Relaxed structures: amorphous Co59Fe31B10

A learned potential made each cell by melting and quenching, and DFT then relaxed it at 0 K.

A cell of the glass, with its volume free (B10Co58Fe31), relaxed in r2SCAN:
99
Lattice="10.1998 0 0 0 10.1998 0 0 0 10.1998" pbc="T T T"
Fe 0.772 8.093 0.028
Co 4.044 4.379 0.388
Co 8.07 9.562 0.358
Co 5.359 1.804 0.469
Fe 6.61 3.753 0.584
Fe 3.032 2.045 0.663
Fe 9.353 3.655 0.874
B 7.362 7.659 0.869
Fe 3.688 8.252 0.864
Co 2.203 10.04 0.891
Co 0.715 1.893 0.978
Co 5.516 6.599 1.033
B 9.118 0.86 1.127
Co 7.92 5.606 1.331
Fe 5.923 9.274 1.428
Co 0.422 5.693 1.553
Co 9.236 7.573 1.7
Fe 7.217 1.311 1.806
Co 1.945 3.979 1.808
Fe 3.367 5.923 2.122
Co 1.715 7.685 2.077
Co 0.273 9.758 2.071
Co 4.191 0.541 2.268
Co 5.536 4.811 2.436
Co 3.879 3.097 2.551
Co 7.871 3.538 2.78
Fe 8.252 9.466 2.766
Fe 9.46 1.617 2.969
Co 6.786 7.249 3.019
Co 1.834 1.56 3.066
Co 4.463 8.119 3.112
Co 0.223 3.627 3.223
Co 5.925 2.42 3.253
Fe 9.069 5.61 3.451
Fe 2.363 9.516 3.625
B 2.75 7.306 3.727
Co 1.467 5.685 3.781
Co 5.971 10.039 3.79
B 8.562 7.544 3.859
Co 0.234 7.968 3.859
B 4.64 3.659 4.352
Co 7.846 1.323 4.522
Fe 2.434 3.495 4.545
Fe 6.409 4.852 4.46
Fe 3.938 5.739 4.532
Co 4.189 1.593 4.614
Fe 0.134 10.135 4.648
Co 8.487 3.864 5.042
Fe 7.794 9.025 5.002
B 0.366 4.424 5.08
Co 5.575 7.893 5.302
Co 4.031 9.557 5.278
Fe 0.048 2.283 5.387
Co 7.597 6.624 5.457
Co 1.906 7.52 5.466
Co 2.182 1.187 5.616
Co 6.172 2.671 5.625
Co 9.971 6.299 5.576
B 5.477 5.919 5.903
B 8.763 0.374 6.091
Co 1.895 5.186 6.227
Fe 6.357 0.373 6.279
Fe 4.407 4.04 6.468
Fe 9.714 8.5 6.491
Co 3.682 6.908 6.816
Fe 2.201 9.361 6.792
Fe 7.036 4.566 6.874
Co 8.265 2.226 6.993
Co 0.323 0.671 7.126
Fe 4.168 1.119 7.134
Co 9.816 4.327 7.081
Fe 1.956 2.963 7.23
Co 7.269 8.553 7.231
Co 8.559 6.296 7.533
Co 5.98 6.744 7.542
Co 4.779 8.923 7.582
Fe 1.012 6.946 7.793
Co 8.545 0.066 8.139
Co 6.201 2.537 8.13
B 1.18 4.877 8.231
B 0.62 9.043 8.231
Co 3.187 5.018 8.261
Co 10.084 2.497 8.64
Co 2.057 1.012 8.752
Co 3.929 2.77 8.757
Co 5.547 4.676 8.821
Fe 6.367 0.322 8.889
Co 8.186 4.053 8.906
Co 2.679 8.443 8.867
Fe 8.932 8.044 9.027
Co 4.338 6.758 9.25
Co 7.232 6.182 9.448
Co 9.898 5.662 9.48
Co 6.151 8.295 9.476
Fe 4.097 0.065 9.612
Fe 0.053 0.175 9.73
Co 1.649 3.615 9.698
Co 8.049 1.82 9.802
Fe 2.145 6.062 10.113

A cell of the glass, with its volume free (B10Co60Fe31), relaxed in r2SCAN:
101
Lattice="10.2808 0 0 0 10.2808 0 0 0 10.2808" pbc="T T T"
Co 6.734 8.04 0.015
Co 3.806 7.077 0.108
B 2.589 8.943 0.335
Fe 8.457 10.12 0.388
Co 8.279 2.264 0.692
Fe 4.083 4.459 0.687
Co 9.362 7.665 0.929
Co 0.025 3.557 1.04
B 6.037 9.575 1.211
B 7.59 6.759 1.25
Fe 8.123 4.547 1.393
Co 5.965 5.539 1.412
Fe 1.632 7.256 1.462
Fe 4.075 0.529 1.599
Co 0.48 1.397 1.558
Fe 5.817 2.81 1.745
Co 2.007 4.861 1.699
Co 2.726 2.581 1.946
Co 3.687 8.571 2.049
Co 1.507 9.657 2.147
Co 7.106 0.82 2.176
Fe 10.115 5.668 2.243
Fe 5.76 7.673 2.218
Co 7.84 8.826 2.41
Co 3.697 6.269 2.655
Co 9.565 0.083 3.001
Fe 8.62 2.445 2.986
Co 7.998 6.496 3.144
Co 10.259 7.941 3.153
Fe 4.452 4.119 3.299
Co 5.493 9.93 3.252
Co 0.398 3.482 3.443
Co 6.934 4.184 3.43
Co 1.537 1.362 3.728
Fe 3.934 1.783 3.823
B 8.871 4.655 3.793
Co 2.173 7.823 3.863
Co 1.401 5.727 3.977
Fe 3.14 9.893 4.03
Fe 5.794 6.018 4.115
Co 6.178 2.097 4.174
B 9.647 6.15 4.291
Co 6.658 8.162 4.437
Co 7.623 0.242 4.462
Co 2.533 3.801 4.476
Co 4.442 7.99 4.479
Co 8.891 8.593 4.869
Fe 0.8 9.714 5.016
Co 9.648 1.465 5.074
Co 3.607 5.873 5.102
Fe 8.077 3.366 5.322
Co 5.172 0.1 5.472
Co 10.131 4.498 5.646
Co 5.786 4.156 5.732
Co 8.033 6.165 5.703
Co 0.307 7.18 5.662
Fe 1.561 2.381 5.93
Co 4.277 2.342 6.02
Co 2.61 8.227 6.079
Co 2.825 0.27 6.317
Fe 7.001 9.079 6.432
Fe 6.806 1.655 6.476
Co 1.78 5.437 6.523
Co 5.447 6.423 6.495
Co 8.889 0.073 6.787
B 8.775 7.81 6.803
Co 3.743 4.42 7.044
Co 9.412 2.563 7.138
Co 4.821 8.756 7.245
B 1.484 7.183 7.415
Fe 0.303 8.862 7.401
Fe 7.434 4.515 7.533
Fe 0.976 0.891 7.812
Fe 9.741 6.078 7.768
Co 3.456 6.84 7.851
Co 7.059 7.196 7.896
Fe 4.861 0.685 8.005
Co 2.965 2.205 8.01
Fe 0.935 3.796 8.031
Co 5.482 2.985 8.053
Fe 2.654 9.217 8.424
Fe 7.817 1.794 8.648
Co 6.919 9.781 8.595
B 9.327 0.046 8.717
Co 5.228 5.472 8.94
B 5.217 7.57 8.892
Fe 8.913 8.188 8.947
B 3.81 3.871 8.97
Co 9.038 3.895 9.255
Co 2.43 5.346 9.293
Fe 1.315 7.437 9.405
Co 10.138 1.742 9.609
Co 7.75 5.872 9.681
Co 6.586 3.689 9.938
Co 4.629 9.375 9.933
Fe 4.228 2.19 10.103
Co 1.94 3.129 10.08
Co 0.091 5.599 10.137
Fe 0.503 9.563 10.125
Co 2.309 0.762 10.156
Fe 6.228 1.022 10.254

A cell of the glass, with its volume free (B10Co58Fe31), relaxed in r2SCAN:
99
Lattice="10.2173 0 0 0 10.2173 0 0 0 10.2173" pbc="T T T"
Fe 4.466 4.821 0.087
Co 1.187 1.298 0.309
Fe 8.339 8.238 0.334
Co 0.409 9.137 0.376
Co 4.934 0.143 0.485
Co 9.634 3.191 0.62
Fe 1.63 6.575 0.577
Co 6.251 6.6 0.674
Co 7.023 4.017 0.793
Fe 9.184 5.824 0.987
B 4.889 8.351 0.98
Fe 2.734 8.964 0.964
Co 7.172 1.454 1.18
Fe 3.41 1.664 1.196
B 0.79 4.615 1.224
Co 6.616 9.244 1.687
B 8.938 9.705 1.742
Co 3.709 6.817 1.808
B 5.23 5.325 2.04
Co 9.701 1.386 2.117
Co 1.536 2.912 2.132
Fe 5.309 3.106 2.133
Co 0.003 7.758 2.087
Co 3.351 4.325 2.179
Co 1.785 0.361 2.406
Fe 7.308 5.432 2.583
Fe 4.177 9.52 2.841
Co 1.34 5.685 2.904
Co 7.486 2.777 3.126
Fe 9.756 3.783 3.064
Fe 5.661 7.322 3.074
Co 8.169 8.114 3.055
Co 5.727 0.955 3.165
Co 2.079 8.122 3.181
Co 7.916 0.253 3.356
Co 3.486 1.855 3.602
Co 9.276 5.976 3.551
Fe 10.199 9.768 3.683
Co 3.565 6.008 3.908
B 9.096 1.861 4.021
Fe 5.532 4.815 4.069
Fe 1.039 1.891 4.217
Co 2.409 3.886 4.458
Co 0.139 7.639 4.635
Co 6.191 9.057 4.591
Co 2.343 0.005 4.735
Co 5.461 2.609 4.835
Co 7.88 4.31 4.831
B 1.996 6.811 4.77
Fe 7.522 6.82 4.843
Fe 3.626 8.256 5.028
Co 7.458 1.489 5.327
Fe 0.571 5.25 5.321
B 9.512 0.841 5.387
Co 4.669 0.371 5.466
Co 8.402 9.21 5.489
Co 5.298 6.684 5.597
Co 9.737 2.963 5.687
Co 3.362 2.264 6.145
Fe 3.26 5.6 6.265
Fe 0.346 9.408 6.331
Co 5.377 4.318 6.393
Co 1.047 1.455 6.6
Co 1.733 7.488 6.65
Fe 9.278 7.089 6.675
Co 7.259 5.585 6.89
Co 6.517 10.056 6.899
Fe 7.774 3.293 6.998
Co 6.774 7.862 6.985
Co 2.66 9.919 6.991
Fe 1.652 3.799 7.142
Co 5.784 2.103 7.298
Co 9.536 4.824 7.258
Co 8.705 1.034 7.375
Fe 4.172 8.122 7.434
B 0.962 5.891 7.463
Co 3.906 3.749 8.087
Co 5.179 6.125 8.09
Fe 4.554 0.418 8.17
Fe 8.591 9.027 8.171
Fe 0.706 0.084 8.547
Co 2.546 1.826 8.484
Co 2.639 5.805 8.536
Fe 10.191 2.603 8.579
Co 6.224 4.232 8.691
Co 7.69 6.757 8.902
Co 10.18 7.184 8.889
Co 2.072 8.33 8.897
Fe 6.882 0.301 9.238
Co 8.43 4.649 9.228
Co 5.978 8.421 9.223
Fe 7.74 2.442 9.254
Co 0.544 4.927 9.374
B 3.987 9.076 9.439
B 2.814 0.157 9.574
Fe 5.26 2.378 9.823
Co 3.971 7.136 9.808
Co 9.106 0.663 10.07
Fe 2.246 3.578 10.055

A cell of the glass, with its volume free (B10Co60Fe31), relaxed in r2SCAN:
101
Lattice="10.2678 0 0 0 10.2678 0 0 0 10.2678" pbc="T T T"
B 0.089 2.358 0.027
Co 10.255 4.437 0
Co 2.096 3.135 0.183
Co 8.248 5.586 0.398
Co 1.177 6.465 0.462
Co 9.327 0.709 0.573
Co 5.473 5.995 0.668
Co 4.732 3.529 0.9
Fe 3.049 5.096 0.892
Fe 7.492 9.678 0.974
Co 3.775 1.352 1.15
Fe 6.667 1.933 1.064
Co 9.095 7.863 1.178
Fe 5.52 8.336 1.441
Fe 8.896 3.216 1.597
B 1.121 4.422 1.629
Co 3.42 7.34 1.869
Co 2.004 9.873 1.911
Co 0.831 1.977 1.999
B 4.001 9.637 1.999
Co 6.854 4.365 2.206
Co 9.726 5.618 2.189
Co 7.206 6.837 2.272
Fe 0.928 7.735 2.337
Co 2.773 3.366 2.569
Co 8.418 1.147 2.69
Co 4.556 5.23 2.735
Fe 10.026 9.727 2.748
Fe 5.768 0.321 2.822
Co 5.052 2.744 3.074
Fe 1.995 5.718 3.09
B 7.019 2.495 3.155
Fe 7.647 9.083 3.232
B 9.166 7.416 3.272
B 1.316 0.763 3.447
Co 3.369 0.835 3.54
Fe 0.371 3.822 3.51
B 8.078 5.561 3.592
Fe 5.475 7.938 3.788
Fe 2.872 8.538 3.758
Co 8.369 3.621 4.191
Co 6.179 5.42 4.354
Co 9.933 1.529 4.482
Co 1.839 2.469 4.621
Co 9.776 5.76 4.625
Fe 3.8 6.486 4.72
Co 0.695 7.716 4.664
Co 3.829 3.806 4.796
Co 7.739 7.282 4.772
Fe 7.612 1.167 4.865
Co 5.175 1.212 5.046
Co 9.261 9.324 5.048
Fe 1.536 9.963 5.169
Co 6.397 3.202 5.367
Co 1.89 5.269 5.369
Co 6.674 9.355 5.549
Fe 4.155 9.337 5.686
B 9.346 7.348 5.925
Fe 0.085 3.815 5.998
Co 3.106 1.29 6.1
Fe 7.863 5.259 6.135
Co 5.667 7.28 6.153
Co 2.338 7.885 6.233
Fe 5.071 4.964 6.438
Fe 0.731 1.385 6.634
Co 8.642 2.478 6.818
Co 2.46 3.618 6.888
Co 6.56 1.292 7.032
Co 4.702 2.727 6.992
Co 0.405 6.253 6.955
Co 8.439 10.178 7
Co 0.056 8.734 7.206
Co 3.255 6.107 7.313
Co 8.01 7.412 7.379
Co 6.788 3.784 7.743
Co 4.559 0.378 7.772
Fe 2.101 9.875 7.859
Co 4.049 8.348 7.989
Co 6.322 8.999 7.997
Fe 9.217 4.651 8.142
Co 5.684 6.317 8.346
Co 0.616 2.945 8.406
Co 9.982 0.735 8.619
Fe 2.971 1.998 8.568
B 7.593 5.838 8.637
Co 1.694 7.523 8.565
Co 1.718 5.044 8.744
Fe 4.196 4.386 8.884
Fe 7.435 0.712 9.121
Co 9.662 6.793 9.124
Co 8.719 9.035 9.141
Fe 5.505 2.207 9.19
Co 8.474 2.757 9.468
B 5.225 7.914 9.645
Co 3.553 6.689 9.662
Co 6.657 4.205 9.949
Co 7.187 7.516 9.912
Fe 1.599 0.829 10.132
Fe 0.575 8.902 10.111
Fe 5.263 10.111 10.127
Fe 3.115 9.021 10.208
